Relaxed structures: SrZr0.25Hf0.75O3/Sr0.5Pb0.5Hf0.25Ti0.75O3 on PbHf0.25Ti0.75O3(001)

Each layer is strained to the substrate's lattice, and an alloy is one ordered cell. In a superlattice, the layers' middles were held while the interfaces relaxed.

Bulk Sr0.5Pb0.5Hf0.25Ti0.75O3, strained in its (001) plane, started from a⁻a⁻c⁻ tilts (Sr0.5Pb0.5Hf0.25Ti0.75O3), relaxed in r2SCAN:
{"group": "P-1", "cell": {"a": 5.627, "b": 5.627, "c": 7.935, "alpha": 90.09, "beta": 90.2, "gamma": 90.0}, "sites": [["Hf", "1a", 0, 0, 0], ["O", "2i", 0.0114, 0.9692, 0.2584], ["O", "2i", 0.2213, 0.2932, 0.0089], ["O", "2i", 0.2436, 0.7432, 0.5194], ["O", "2i", 0.2517, 0.2486, 0.4906], ["O", "2i", 0.2869, 0.7721, 0.9781], ["O", "2i", 0.4907, 0.53, 0.2526], ["Pb", "2i", 0.4982, 0.9984, 0.2587], ["Sr", "2i", 0.0032, 0.4997, 0.7433], ["Ti", "1b", 0, 0, 0.5], ["Ti", "1e", 0.5, 0.5, 0], ["Ti", "1h", 0.5, 0.5, 0.5]]}

A superlattice of the two layers (13 Hf, 72 O, 6 Pb, 18 Sr, 8 Ti and 3 Zr atoms), relaxed in r2SCAN:
120
Lattice="5.627 0 0 0 5.627 0 0.033 -0.0745 49.1475" pbc="T T T"
O 0.081 0.093 2.031
Pb 0.159 2.723 2.039
O 2.646 2.754 2.041
Sr 2.865 5.609 2.077
O 4.177 1.412 3.94
O 4.137 4.262 3.874
Ti 2.972 2.803 3.997
O 1.371 4.231 4.023
Ti 0.102 5.589 3.974
O 1.395 1.365 4.106
Sr 2.873 -0.008 5.905
Pb 0.188 2.764 5.887
O 2.869 2.846 5.942
O 5.471 5.583 5.888
O 1.294 1.587 7.763
Ti 2.825 2.786 7.935
O 1.661 4.354 7.861
Hf 0.012 5.599 7.935
O 3.989 1.217 8.009
O 4.357 3.984 8.107
O 2.658 2.73 9.939
O 0.19 0.025 9.985
Pb 0.024 2.769 9.988
Sr 2.826 5.573 9.972
O 4.2 4.214 11.75
O 4.245 1.375 11.824
Ti 2.831 2.772 11.902
Ti 0.018 5.585 11.902
O 1.417 4.169 11.981
O 1.463 1.329 12.055
Pb 0.012 2.774 13.817
O 5.473 5.519 13.82
Sr 2.836 5.597 13.833
O 3.004 2.813 13.866
O 1.351 1.529 15.709
Ti 2.809 2.765 15.848
O 1.687 4.319 15.806
O 4.025 1.193 15.937
Hf 0.014 5.581 15.882
O 4.39 3.948 15.988
O 2.846 2.716 17.881
Pb 5.407 2.81 17.932
O 0.167 5.553 17.93
Sr 2.78 5.567 17.914
O 4.284 1.298 19.816
Ti 2.684 2.752 19.832
O 4.281 4.163 19.753
Ti 5.565 -0.03 19.859
O 1.521 1.282 19.93
O 1.5 4.141 19.888
O 3.001 2.776 21.809
Pb 5.482 2.845 21.805
O 5.601 5.456 21.806
Sr 2.793 5.573 21.763
O 3.872 0.975 23.928
O 1.087 1.684 23.919
Hf 2.821 2.745 23.92
O 1.797 4.507 23.907
Zr 5.642 5.563 23.926
O 4.598 3.781 24.003
Sr 0.031 2.731 26.043
O 2.81 2.73 26.022
O 0.05 5.571 26.034
Sr 2.832 5.552 26.022
O 1.781 0.986 28.141
O 4.59 1.675 28.126
Hf 2.84 2.737 28.125
O 1.089 3.8 28.136
O 3.906 4.486 28.107
Hf 0.029 5.551 28.127
Sr 0.029 2.735 30.224
O 2.85 2.745 30.228
Sr 2.848 5.547 30.221
O 5.647 5.55 30.219
O 3.889 0.977 32.332
O 1.085 1.695 32.332
Hf 2.846 2.738 32.331
O 4.607 3.78 32.331
O 1.804 4.499 32.331
Zr 0.033 5.551 32.331
Sr 0.033 2.738 34.439
O 2.846 2.738 34.434
O 0.033 5.551 34.443
Sr 2.846 5.551 34.439
O 1.785 0.986 36.535
O 4.598 1.677 36.535
Hf 2.846 2.738 36.535
O 1.095 3.799 36.536
O 3.907 4.49 36.536
Hf 0.033 5.552 36.535
Sr 0.033 2.738 38.632
O 2.846 2.738 38.637
O 0.033 5.552 38.628
Sr 2.846 5.552 38.631
O 3.891 0.978 40.732
O 1.084 1.699 40.718
Hf 2.846 2.738 40.73
O 4.605 3.785 40.743
O 1.805 4.499 40.729
Zr 0.035 5.554 40.73
O 0.066 -0.059 42.834
Sr 2.839 -0.065 42.83
Sr 0.039 2.741 42.828
O 2.828 2.714 42.824
O 4.603 1.676 44.908
Hf 2.854 2.741 44.915
O 1.105 3.804 44.919
O 3.914 4.491 44.876
Hf 0.036 5.553 44.918
O 1.784 0.994 44.962
O 2.91 2.769 47.007
Sr 5.656 2.751 46.991
Sr 2.865 5.548 47.011
O 5.619 5.508 47.006
O 1.11 1.671 48.985
O 3.918 0.979 49.106
Hf 2.871 2.731 49.093
O 4.598 3.81 49.135
O 1.802 4.489 49.08
Hf 0.053 5.543 49.087
